Relaxed surfaces of Li2Ni19Si6O32 (C2/m)

Miller indices refer to the conventional cell with roughly a = 10.0 Å, b = 5.8 Å, c = 18.8 Å, beta = 95.1°. A slab's termination, or an adsorbate's site, needn't be the most stable one. Unless it was free, the lattice is the bulk crystal's, which may come from another functional.

A (112) slab (6 Li, 57 Ni, 96 O and 18 Si atoms, net moment 5.7 μB), relaxed in r2SCAN with the first 62 atoms held:
177
Lattice="5.7629 0 0 -1.4386 21.6225 0 0 0 26.8279" pbc="T T F"
Ni 3.592 1.729 11.153
O 2.067 0.314 11.354
O 5.118 0.313 11.353
Ni 2.154 20.552 11.5
O 0.891 18.902 11.584
O 3.408 18.899 11.593
Si 0.712 6.032 11.718
Si 2.138 17.625 11.679
Ni -0.723 17.665 11.696
O 0.87 16.356 11.819
O 3.439 16.357 11.814
O 3.589 13.277 11.854
Li -0.689 14.71 11.953
Ni 2.147 14.746 11.959
O 0.724 13.298 12.08
Ni -0.72 11.85 12.183
Ni 2.145 11.833 12.181
Si 0.711 0.393 12.304
O 3.597 10.359 12.298
Ni 2.12 8.922 12.448
O 0.713 7.458 12.543
Ni 5.067 8.925 12.451
O 0.707 10.438 12.592
O 3.592 7.491 12.673
O 0.711 4.789 12.822
O 3.592 4.796 12.926
Ni 2.151 3.315 13.031
Ni 5.032 3.315 13.031
O 0.71 1.834 13.136
O 3.591 1.84 13.238
O -0.729 20.761 13.387
O 2.156 17.815 13.47
O 2.15 20.795 13.519
Ni 0.743 19.33 13.614
Ni 3.559 19.327 13.611
Si 3.591 6.236 13.757
O -0.733 17.893 13.764
Ni 0.719 16.42 13.881
Ni 3.583 16.403 13.879
O 2.139 14.954 13.982
Ni 0.716 13.507 14.103
Li 3.552 13.543 14.109
O -0.576 11.895 14.248
O 1.994 11.896 14.243
O -0.725 14.975 14.208
Si 3.59 0.598 14.344
Si 0.725 10.627 14.383
Ni 3.586 10.588 14.366
O -0.545 9.353 14.469
O 1.972 9.351 14.478
Ni 0.709 7.7 14.561
O 2.234 6.314 14.708
O 4.948 6.315 14.709
Ni 0.71 4.895 14.906
O 2.224 3.475 15.096
O 4.956 3.475 15.096
Ni 0.708 2.065 15.192
O 2.222 0.654 15.289
O 4.957 0.654 15.289
Ni -0.732 20.853 15.475
O 0.794 19.437 15.675
O 3.506 19.437 15.677
O 2.248 2.676 7.072
O 4.938 2.678 7.071
Ni 0.711 1.638 7.208
O 0.499 21.401 7.253
O 3.831 21.413 7.263
Si 3.595 8.45 7.403
O 0.535 18.95 7.446
O 3.808 18.961 7.428
Ni 2.167 20.267 7.352
Li 2.126 17.12 7.54
Ni -0.705 17.285 7.608
Si -0.717 20.218 7.564
O 0.683 15.794 7.684
O 3.616 15.821 7.726
Si 3.593 2.839 7.947
Ni -0.71 14.414 7.866
Ni 2.124 14.44 7.866
O 0.716 12.867 7.998
O 3.598 9.948 8.185
Ni -0.679 11.395 8.204
Ni 2.108 11.399 8.204
O 3.585 12.92 8.215
O 0.713 9.99 8.415
O 3.593 7.211 8.533
O 3.593 4.359 8.727
O 0.712 7.266 8.664
Ni 2.089 5.772 8.782
Ni 5.098 5.772 8.783
O 0.712 4.383 9.023
O 3.595 1.629 9.135
O 0.714 1.682 9.216
Ni 2.133 0.249 9.289
Ni 5.061 0.25 9.291
O -0.718 20.334 9.278
Si 0.712 8.708 9.448
O 2.155 20.389 9.423
Ni 0.721 18.906 9.54
Ni 3.589 18.926 9.543
O -0.75 17.483 9.647
Ni 3.601 16.021 9.738
Li 0.682 16.09 9.685
O -0.9 14.389 9.903
O 2.315 14.394 9.914
O 2.163 17.481 9.892
Si 0.712 3.12 10.04
Ni 0.704 13.105 10.027
Si 3.605 13.133 10.028
O 2.343 11.86 10.148
Ni 3.592 10.19 10.232
O 4.847 11.856 10.154
O 2.083 8.811 10.406
O 5.104 8.811 10.405
Ni 3.594 7.383 10.59
Ni 3.593 4.546 10.85
O 2.093 5.972 10.8
O 5.095 5.973 10.801
O 2.087 3.147 10.987
O 5.099 3.147 10.986
Ni -0.73 18.054 15.841
O 0.515 16.396 15.929
O 3.782 16.399 15.923
Si 3.59 3.56 16.018
Si -0.742 15.105 16.012
Ni 2.158 15.142 16.024
O 0.701 10.775 16.178
O 0.549 13.865 16.155
O 3.759 13.867 16.159
Ni -0.738 12.225 16.309
Li 2.181 12.15 16.346
O 3.613 10.78 16.419
Ni 5.037 9.335 16.506
Ni 2.143 9.355 16.509
O 0.709 7.87 16.65
Si 2.15 19.547 16.582
Ni 2.161 6.397 16.773
Ni 5.014 6.397 16.772
O 3.582 7.933 16.794
O 3.588 4.988 16.852
O 0.707 5.001 17.013
O 3.589 2.306 17.074
O 0.707 2.304 17.253
Ni 2.147 0.866 17.374
Ni 5.029 0.866 17.374
O 2.149 20.928 17.446
O 2.15 18.223 17.638
O -0.732 20.96 17.569
O -0.725 15.308 17.856
Ni 0.721 16.773 17.878
Ni 3.577 16.776 17.877
O -0.734 18.231 17.969
Si 0.706 3.731 18.134
O 2.146 15.379 18.079
Ni 0.736 13.781 18.194
Ni 3.572 13.813 18.19
O -0.75 12.432 18.332
O 2.176 12.458 18.376
Si 3.582 8.091 18.502
Ni 3.569 10.982 18.45
Li 0.737 11.094 18.479
O 2.328 9.348 18.613
O 4.818 9.341 18.632
Ni 0.698 8.035 18.713
Si -0.734 19.761 18.703
O 2.366 6.908 18.839
O 4.801 6.901 18.827
Ni 3.586 5.246 18.873
O 2.124 3.838 18.983
O 5.051 3.838 18.982
Ni 3.588 2.491 19.086
O 2.386 1.129 19.286
O 4.79 1.128 19.287
Ni 2.148 18.782 19.464
Ni 2.149 21.317 19.457
O 0.616 19.833 19.644
O 3.679 19.833 19.645

A (112) slab (6 Li, 57 Ni, 96 O and 18 Si atoms, net moment 4 μB), relaxed in r2SCAN with the first 62 atoms held:
177
Lattice="5.7629 0 0 -1.4386 21.6225 0 0 0 26.831" pbc="T T F"
O 2.07 8.814 11.156
O 5.119 8.813 11.154
Ni 3.595 7.394 11.353
O 2.078 5.974 11.542
O 5.109 5.974 11.542
Ni 3.594 4.564 11.639
O 2.079 3.153 11.736
O 5.108 3.153 11.735
Ni 3.592 1.729 11.922
O 2.067 0.314 12.123
O 5.118 0.313 12.122
Ni 2.154 20.552 12.27
Si 2.138 17.625 12.448
O 0.891 18.902 12.354
O 3.408 18.899 12.363
Si 0.712 6.032 12.488
Ni -0.723 17.665 12.466
O 3.589 13.277 12.623
O 0.87 16.356 12.588
O 3.439 16.357 12.583
Li -0.689 14.71 12.723
Ni 2.147 14.746 12.729
O 0.724 13.298 12.849
Ni -0.72 11.85 12.952
Ni 2.145 11.833 12.951
Si 0.711 0.393 13.074
O 3.597 10.359 13.068
Ni 2.12 8.922 13.217
Ni 5.067 8.925 13.22
O 0.713 7.458 13.312
O 3.592 7.491 13.442
O 0.707 10.438 13.361
O 0.711 4.789 13.591
O 3.592 4.796 13.695
Ni 2.151 3.315 13.8
Ni 5.032 3.315 13.8
O 0.71 1.834 13.905
O 3.591 1.84 14.007
O 2.156 17.815 14.239
O -0.729 20.761 14.157
O 2.15 20.795 14.289
Ni 0.743 19.33 14.384
Ni 3.559 19.327 14.381
Si 3.591 6.236 14.527
O -0.733 17.893 14.533
Ni 3.583 16.403 14.648
Ni 0.719 16.42 14.65
O 2.139 14.954 14.752
Ni 0.716 13.507 14.872
Li 3.552 13.543 14.878
O -0.576 11.895 15.017
O 1.994 11.896 15.013
O -0.725 14.975 14.978
Si 3.59 0.598 15.113
Ni 3.586 10.588 15.135
O -0.545 9.353 15.238
O 1.972 9.351 15.247
Si 0.725 10.627 15.153
Ni 0.709 7.7 15.331
O 2.234 6.314 15.477
O 4.948 6.315 15.478
Ni 0.71 4.895 15.675
O 2.246 8.405 7.186
O 4.948 8.404 7.187
Ni 0.713 6.937 7.389
Ni 0.715 9.454 7.361
O 1.906 5.509 7.549
O 5.284 5.509 7.549
Ni 0.714 4.141 7.736
O 2.177 2.803 7.842
O 5.015 2.802 7.843
Ni 0.716 1.387 7.956
O 0.497 21.348 7.993
O 3.825 21.356 8.004
Si 3.597 8.487 8.127
Ni 2.165 20.219 8.118
O 0.535 18.908 8.218
O 3.807 18.914 8.199
Si -0.719 20.163 8.33
Li 2.127 17.151 8.355
Ni -0.705 17.269 8.381
O 0.687 15.794 8.457
O 3.614 15.82 8.5
Ni -0.709 14.436 8.641
Ni 2.127 14.467 8.637
Si 3.596 2.906 8.695
O 0.717 12.874 8.75
O 3.597 10.014 8.861
Ni -0.712 11.472 8.942
Ni 2.141 11.475 8.942
O 3.588 12.942 8.973
O 0.713 10.026 9.192
O 3.595 7.291 9.264
O 0.714 7.323 9.392
Ni 2.157 5.772 9.47
Ni 5.033 5.772 9.47
O 3.595 4.329 9.578
O 3.595 1.634 9.808
O 0.713 4.324 9.752
O 0.714 1.645 9.976
O -0.718 20.323 10.038
Ni 2.141 0.234 10.059
Ni 5.05 0.235 10.06
Si 0.713 8.712 10.249
O 2.154 20.385 10.181
Ni 0.72 18.898 10.322
Ni 3.589 18.918 10.326
O -0.75 17.474 10.413
Ni 3.602 16.025 10.522
Li 0.681 16.098 10.484
O -0.896 14.384 10.672
O 2.315 14.386 10.676
O 2.163 17.479 10.653
Si 0.712 3.071 10.813
Ni 0.705 13.106 10.805
Si 3.606 13.143 10.817
O 2.348 11.854 10.902
O 4.844 11.852 10.908
Ni 3.594 10.2 10.986
O 2.216 3.479 15.845
O 4.964 3.48 15.845
O 2.208 0.656 16.031
O 4.971 0.656 16.031
Ni 0.708 2.083 15.982
Ni -0.731 20.864 16.234
O 0.782 19.439 16.426
O 3.521 19.439 16.426
Ni -0.729 18.062 16.6
O 0.52 16.393 16.684
O 3.779 16.397 16.677
Si 3.59 3.509 16.792
Si -0.742 15.119 16.803
Ni 2.159 15.148 16.804
O 0.701 10.771 16.94
O 0.548 13.859 16.918
O 3.763 13.864 16.929
Ni -0.738 12.231 17.092
Li 2.182 12.163 17.146
O 3.613 10.77 17.185
Ni 2.142 9.346 17.291
Ni 5.037 9.326 17.287
O 0.708 7.864 17.409
Si 2.152 19.543 17.384
Ni 2.169 6.382 17.543
Ni 5.004 6.381 17.541
O 3.588 4.948 17.616
O 3.581 7.918 17.553
O 0.707 5.002 17.692
O 3.59 2.246 17.809
Ni 2.214 0.858 18.049
Ni 4.966 0.858 18.049
O 0.709 2.271 18.106
O 2.151 20.986 18.168
O -0.73 21.041 18.29
O 2.15 18.262 18.418
O -0.722 15.333 18.617
Ni 0.755 16.853 18.627
Ni 3.542 16.857 18.627
O -0.735 18.306 18.648
O 2.147 15.385 18.834
Si 0.709 3.793 18.882
Ni 0.739 13.813 18.965
Ni 3.573 13.839 18.965
O -0.753 12.432 19.106
O 2.18 12.458 19.146
Ni 3.568 10.967 19.223
Si 3.58 8.035 19.267
Li 0.737 11.132 19.288
O 2.328 9.302 19.385
O 4.819 9.291 19.404
Si -0.733 19.805 19.425
Ni 0.697 7.986 19.479
Ni 3.591 4.996 19.622
O 4.795 6.839 19.569
O 2.365 6.851 19.579
O 2.053 3.958 19.758
O 5.127 3.955 19.759

A (10-1) slab (6 Li, 57 Ni, 96 O and 18 Si atoms, net moment 6.1 μB), relaxed in r2SCAN with the first 74 atoms held:
177
Lattice="5.7666 0 0 0 20.481 0 0 0 28.298" pbc="T T F"
Ni 0 15.048 11.246
Si 2.883 10.716 11.349
O 0 6.351 11.465
O 1.526 16.437 11.591
O 4.241 16.437 11.591
O 2.883 6.237 11.745
Ni 1.473 7.766 11.771
Ni 4.293 7.766 11.771
Ni 0 17.804 11.883
O 2.883 9.21 12.017
O 0 9.162 12.147
O 1.252 19.429 12.143
O 4.515 19.429 12.143
Si 0 0.219 12.392
Ni 2.883 0.155 12.392
Si 2.883 16.258 12.527
O 1.289 1.451 12.634
O 4.477 1.451 12.634
O 2.883 11.833 12.58
O 0 11.816 12.681
Li 2.883 3.049 12.886
Ni 1.442 13.277 12.942
Ni 4.325 13.277 12.942
Li 0 3.024 12.998
O 1.594 4.622 13.25
O 4.173 4.622 13.25
O 2.883 14.738 13.203
O 0 14.721 13.305
Si 0 10.296 13.357
Ni 0 5.919 13.491
Si 2.883 5.854 13.491
O 1.632 7.125 13.74
O 4.135 7.125 13.74
O 2.883 17.391 13.739
O 0 17.345 13.867
Ni 2.883 8.751 14
Ni 1.41 18.789 14.112
Ni 4.357 18.789 14.112
O 0 20.318 14.138
O 1.356 10.116 14.293
O 4.41 10.116 14.293
O 2.883 20.204 14.419
Si 0 15.839 14.535
Ni 2.883 11.5 14.64
Ni 1.427 1.186 14.676
Ni 4.339 1.186 14.676
O 0 2.627 14.959
O 1.368 12.897 14.977
O 4.399 12.897 14.977
O 2.883 2.576 15.162
Ni 1.43 4.049 15.222
Ni 4.337 4.049 15.222
Ni 2.883 14.289 15.222
O 2.883 5.522 15.282
O 0 5.471 15.485
O 1.367 15.68 15.467
O 4.4 15.68 15.467
Ni 1.427 6.912 15.768
Ni 4.339 6.912 15.768
Ni 2.883 17.072 15.807
Si 0 12.74 15.91
O 2.883 8.375 16.025
O 1.357 18.461 16.151
O 4.409 18.461 16.151
O 0 8.261 16.306
Ni 1.41 9.79 16.331
Ni 4.357 9.79 16.331
Ni 2.883 19.828 16.444
O 0 11.235 16.577
O 1.631 0.973 16.704
O 4.135 0.973 16.704
O 2.883 11.187 16.707
Ni 0 2.18 16.953
Si 2.883 2.244 16.953
O 1.344 14.592 7.082
O 4.423 14.592 7.082
Ni 2.883 15.615 7.327
O 1.675 17.404 7.576
O 4.092 17.404 7.576
Ni 0 18.511 7.785
Si 0 14.375 7.932
Si 2.883 18.577 8
O 1.607 19.808 8.022
O 4.16 19.808 8.022
O 2.883 9.898 8.127
Li 0 0.93 8.23
O 0 10.195 8.2
Li 2.883 0.848 8.338
Ni 1.447 11.393 8.43
Ni 4.319 11.393 8.43
O 0 12.815 8.606
O 1.255 2.578 8.662
O 4.512 2.578 8.662
O 2.883 12.671 8.835
Ni 2.883 3.813 8.884
Si 0 3.693 9.095
O 1.212 4.98 9.106
O 4.555 4.98 9.106
Si 2.883 8.647 9.074
O 2.883 15.326 9.334
O 0 15.423 9.266
Ni 0 6.528 9.394
Ni 1.47 16.744 9.546
Ni 4.297 16.744 9.546
O 1.511 8.027 9.638
O 4.256 8.027 9.638
O 2.883 18.266 9.699
O 0 18.197 9.847
Ni 0 9.525 10.007
Si 2.883 13.808 9.984
Ni 1.442 19.625 10.097
Ni 4.324 19.625 10.097
O 2.883 0.583 10.378
O 1.524 10.85 10.441
O 4.243 10.85 10.441
O 0 0.551 10.605
Ni 1.468 1.978 10.646
Ni 4.299 1.978 10.646
Ni 0 12.301 10.634
O 0 3.453 10.826
O 2.883 3.444 10.888
O 1.512 13.66 10.935
O 4.255 13.66 10.935
Ni 1.468 4.869 11.194
Ni 4.299 4.869 11.194
Si 0 18.282 17.039
O 0 13.872 17.136
O 1.602 3.472 17.189
O 4.165 3.472 17.189
O 2.883 13.853 17.293
Li 0 5.082 17.519
Ni 1.428 15.313 17.484
Ni 4.338 15.313 17.484
Li 2.883 5.066 17.581
O 1.297 6.645 17.797
O 4.469 6.645 17.797
O 0 16.778 17.765
Si 2.883 12.29 17.907
O 2.883 16.777 17.876
Si 0 7.876 18.073
Ni 2.883 7.934 18.075
O 0 19.472 18.177
O 1.258 9.141 18.3
O 4.509 9.141 18.3
O 2.883 19.458 18.496
Ni 0 10.748 18.59
Ni 1.398 0.376 18.665
Ni 4.368 0.376 18.665
O 2.883 1.876 18.746
O 1.551 12.126 18.849
O 4.216 12.126 18.849
O 0 1.796 18.955
Si 2.883 17.908 19.12
Ni 1.43 3.298 19.217
Ni 4.336 3.298 19.217
Ni 0 13.449 19.238
O 0 4.637 19.556
O 2.883 4.656 19.567
O 1.493 14.961 19.575
O 4.274 14.961 19.575
Ni 0 16.448 19.746
Ni 1.455 6.054 19.751
Ni 4.312 6.054 19.751
O 0 7.523 19.828
O 1.537 17.75 20.042
O 4.23 17.75 20.042
Ni 0 18.955 20.024
O 2.883 7.478 20.07
Si 2.883 14.389 20.153
Ni 1.501 8.984 20.336
Ni 4.265 8.984 20.336
O 0 10.28 20.557
Ni 1.464 11.705 20.902
Ni 4.303 11.705 20.902
O 2.883 10.258 20.96
O 0 12.898 21.071
O 2.883 13.212 21.181

A (20-3) slab (6 Li, 57 Ni, 96 O and 18 Si atoms, net moment 4.8 μB), relaxed in r2SCAN with the first 86 atoms held:
177
Lattice="5.7666 0 0 -2.8833 22.9628 0 0 0 26.2707" pbc="T T F"
Ni 2.883 4.366 10.987
O 1.356 5.762 11.003
O 4.41 5.762 11.003
O -1.367 11.449 11.049
O 1.367 11.449 11.049
Li 0 21.519 11.027
O 1.594 0.17 11.072
O 4.173 0.17 11.072
Si 2.883 1.426 11.063
Ni 0 1.489 11.051
O 1.632 2.721 11.055
O 4.135 2.721 11.055
Ni 2.883 7.187 11.068
O 1.368 8.623 11.121
O 4.399 8.623 11.121
Ni 2.883 10.037 11.085
Ni 2.883 12.88 11.105
O -1.631 17.352 11.114
O 1.631 17.352 11.114
Ni 0 18.585 11.118
Si 2.883 18.648 11.106
O -1.594 19.903 11.098
O 1.594 19.903 11.098
Li 2.883 21.517 11.142
O -1.357 14.31 11.167
O 1.357 14.31 11.167
Ni 2.883 15.708 11.182
Si 0 8.655 12.066
Si 0 14.32 12.12
O 2.883 1.456 12.885
O 2.883 18.62 12.893
O 2.883 4.4 13.047
O 0 7.312 13.02
Ni 1.43 0 13.118
Ni 4.337 0 13.118
O 0 1.446 13.094
Ni 1.427 2.915 13.085
Ni 4.339 2.915 13.085
Ni 1.41 5.848 13.065
Ni 4.357 5.848 13.065
O 0 9.994 13.051
Ni -1.442 11.481 13.119
Ni 1.442 11.481 13.119
O 0 12.965 13.084
O 0 15.672 13.082
O 2.883 21.517 13.143
O 2.883 7.291 13.157
O 2.883 9.998 13.153
O 2.883 12.968 13.188
O 2.883 15.652 13.217
Ni -1.473 17.116 13.171
Ni 1.473 17.116 13.171
O 0 18.564 13.19
Ni -1.456 20.049 13.152
Ni 1.456 20.049 13.152
O 0 4.344 13.344
O 0 21.507 13.352
Si 2.883 8.642 14.118
Si 2.883 14.309 14.171
Li 0 1.446 15.095
O 1.29 3.06 15.139
O 4.477 3.06 15.139
Si 0 4.316 15.131
Ni 2.883 4.379 15.119
O 1.252 5.611 15.123
O 4.515 5.611 15.123
Ni 0 7.256 15.055
O 1.527 8.652 15.071
O 4.24 8.652 15.071
Ni 0 10.077 15.136
O -1.517 14.338 15.116
O 1.517 14.338 15.116
Li 2.883 1.444 15.21
O 1.515 11.513 15.189
O 4.251 11.513 15.189
Ni 0 12.926 15.153
Ni 0 15.77 15.173
O -1.526 17.2 15.235
O 1.526 17.2 15.235
Ni 0 18.598 15.25
O -1.252 20.242 15.182
O 1.252 20.242 15.182
Si 0 21.538 15.174
Ni 2.883 21.475 15.186
O -1.289 22.793 15.165
O 1.289 22.793 15.165
O 1.655 5.786 7.012
O 4.111 5.787 7.012
Ni 2.883 15.516 7.034
O -1.262 16.734 7.001
O 1.262 16.734 7.001
Li 0 18.134 6.986
O 1.544 11.523 7.133
O 4.222 11.523 7.133
O -1.211 14.328 7.083
O 1.211 14.328 7.083
Ni 0 12.522 7.176
Si 0 15.562 7.256
Si 2.883 5.813 8.031
Si 2.883 11.44 8.036
O 2.883 10.015 8.946
Ni 1.425 0.005 9.043
Ni 4.341 0.005 9.043
O 0 1.509 9.009
O 2.883 4.382 8.967
O 2.883 7.181 9.026
O 0 15.676 8.979
Ni -1.449 17.145 9.033
Ni 1.449 17.145 9.033
O 0 18.682 8.967
O 0 21.531 8.977
O 2.883 21.558 8.999
Ni 1.397 3.035 9.051
Ni 4.369 3.035 9.051
Ni 1.381 8.587 9.084
Ni 4.385 8.587 9.084
O 2.883 12.769 9.091
Ni -1.419 14.151 9.122
Ni 1.419 14.151 9.122
O 2.883 15.665 9.116
Ni -1.441 20.156 9.091
Ni 1.441 20.156 9.091
O 2.883 1.452 9.248
O 0 4.384 9.18
O 0 7.157 9.161
O 0 10.018 9.2
O 0 12.724 9.162
O 2.883 18.663 9.301
Si 0 5.782 10.031
Si 0 11.357 10.103
Si 2.883 11.517 16.093
Si 2.883 17.191 16.129
O 0 4.296 16.944
O 2.883 12.909 16.996
O 0 21.5 17.001
Ni 1.442 2.828 17.139
Ni 4.324 2.827 17.139
O 0 7.308 17.128
Ni 1.451 8.797 17.128
Ni 4.316 8.797 17.128
O 2.883 10.229 17.1
O 2.883 15.839 17.057
O 2.883 18.554 17.099
Ni 1.427 0.033 17.185
Ni 4.34 0.033 17.185
Ni 1.434 5.813 17.193
Ni 4.332 5.813 17.193
Ni -1.487 14.347 17.187
Ni 1.487 14.347 17.187
Ni -1.456 20.004 17.197
Ni 1.456 20.004 17.197
O 2.883 21.433 17.249
O 0 1.4 17.258
O 2.883 1.423 17.272
O 2.883 4.261 17.285
O 2.883 7.289 17.266
O 0 10.254 17.26
O 0 12.978 17.279
O 0 15.786 17.273
O 0 18.55 17.441
Si 0 11.6 18.26
Si 0 17.093 18.302
Ni 2.883 12.948 18.912
Si 2.883 7.35 18.992
Ni 2.883 15.519 18.961
Ni 2.883 18.096 18.973
Ni 2.883 10.215 19.135
O -1.395 11.648 19.137
O 1.395 11.648 19.137
Li 2.883 4.797 19.221
O 1.629 6.177 19.231
O 4.138 6.177 19.231
Ni 0 7.393 19.215
O 1.67 8.599 19.186
O 4.096 8.599 19.186
O -1.353 17.018 19.226
O 1.353 17.018 19.226
